Relaxed structures: GaAs/Al0.875Ga0.125As0.875Sb0.125 on GaAs(001)

Each layer is strained to the substrate's lattice, and an alloy is one quasirandom cell.

A superlattice of the two layers (Al21As44Ga27Sb4), relaxed in r2SCAN:
96
Lattice="7.9917 0 0 0 7.9917 0 0 0 34.3426" pbc="T T T"
Ga 0.001 0.008 0.665
Ga 3.996 0.089 0.743
Ga 0.029 3.987 0.701
Ga 3.967 3.918 0.788
As 1.98 0.019 2.122
As 6.013 0.021 2.116
As 6.013 3.978 2.121
As 1.976 3.976 2.173
Ga 1.996 6.004 3.534
Ga 5.995 5.995 3.515
Ga 1.973 1.986 3.571
Ga 6.018 1.999 3.551
As 4 1.994 4.942
As 4 5.997 4.936
As 7.987 5.998 4.942
As 7.987 1.994 4.988
Ga -0.001 4.006 6.367
Ga 3.996 3.996 6.351
Ga 3.998 7.991 6.355
Ga 7.989 7.982 6.372
As 2.001 3.999 7.771
As 5.99 3.999 7.771
As 2.001 7.988 7.771
As 5.99 7.988 7.771
Ga 1.998 1.997 9.181
Ga 5.993 1.995 9.176
Ga 1.999 5.994 9.185
Ga 5.992 5.996 9.18
As 3.999 1.993 10.589
As 7.988 1.994 10.591
As 4 5.998 10.588
As 7.987 5.997 10.592
Ga 4.006 3.999 11.986
Ga 7.981 3.996 11.996
Ga 3.997 7.988 12.006
Ga 7.991 7.99 12.012
As 2.004 4 13.372
As 5.987 3.999 13.42
As 2.002 7.986 13.419
As 5.99 7.987 13.426
Ga 2.012 2.022 14.787
Ga 5.981 1.997 14.829
Ga 1.999 5.968 14.81
Ga 5.991 5.993 14.847
As 0.022 2.023 16.191
As 3.975 2.018 16.246
As 0.019 5.968 16.244
As 3.974 5.969 16.253
Al 0.098 0.026 17.567
Ga 3.907 7.991 17.627
Al 0.006 3.966 17.669
Al 3.987 3.992 17.711
As 1.969 0.028 19.114
Sb 6.016 0.02 19.111
As 1.976 3.971 19.119
As 6.013 3.958 19.108
Al 1.899 5.994 20.49
Al 1.989 2.002 20.59
Al 6.105 5.884 20.578
Al 5.992 2.089 20.681
Sb 3.98 5.986 22.042
As 0.018 2.011 22.063
As 3.97 2.016 22.059
As 0.029 5.98 22.064
Al 7.991 0.003 23.48
Al 0.015 3.993 23.499
Al 3.998 0.095 23.561
Al 3.982 3.91 23.58
As 1.979 0.017 24.941
As 6.014 0.017 24.945
As 1.979 3.977 24.945
As 6.012 3.984 24.945
Ga 1.998 5.981 26.34
Al 1.986 2.008 26.364
Al 6.006 1.999 26.378
Al 5.993 5.997 26.357
As 0.013 2.021 27.771
As 3.982 2.017 27.777
As 0.01 5.977 27.775
As 3.983 5.977 27.776
Al 0.093 0.017 29.13
Al 0.006 3.981 29.218
Al 3.987 3.996 29.238
Ga 3.915 7.99 29.17
As 6.007 3.965 30.648
As 1.977 0.026 30.659
Sb 6.01 0.014 30.676
As 1.983 3.977 30.657
Al 1.905 5.994 32.035
Al 1.995 2.007 32.129
Al 6.102 5.875 32.136
Al 5.987 2.099 32.226
As 0.021 2.017 33.591
As 3.968 2.026 33.605
As 0.035 5.974 33.602
Sb 3.976 5.978 33.599
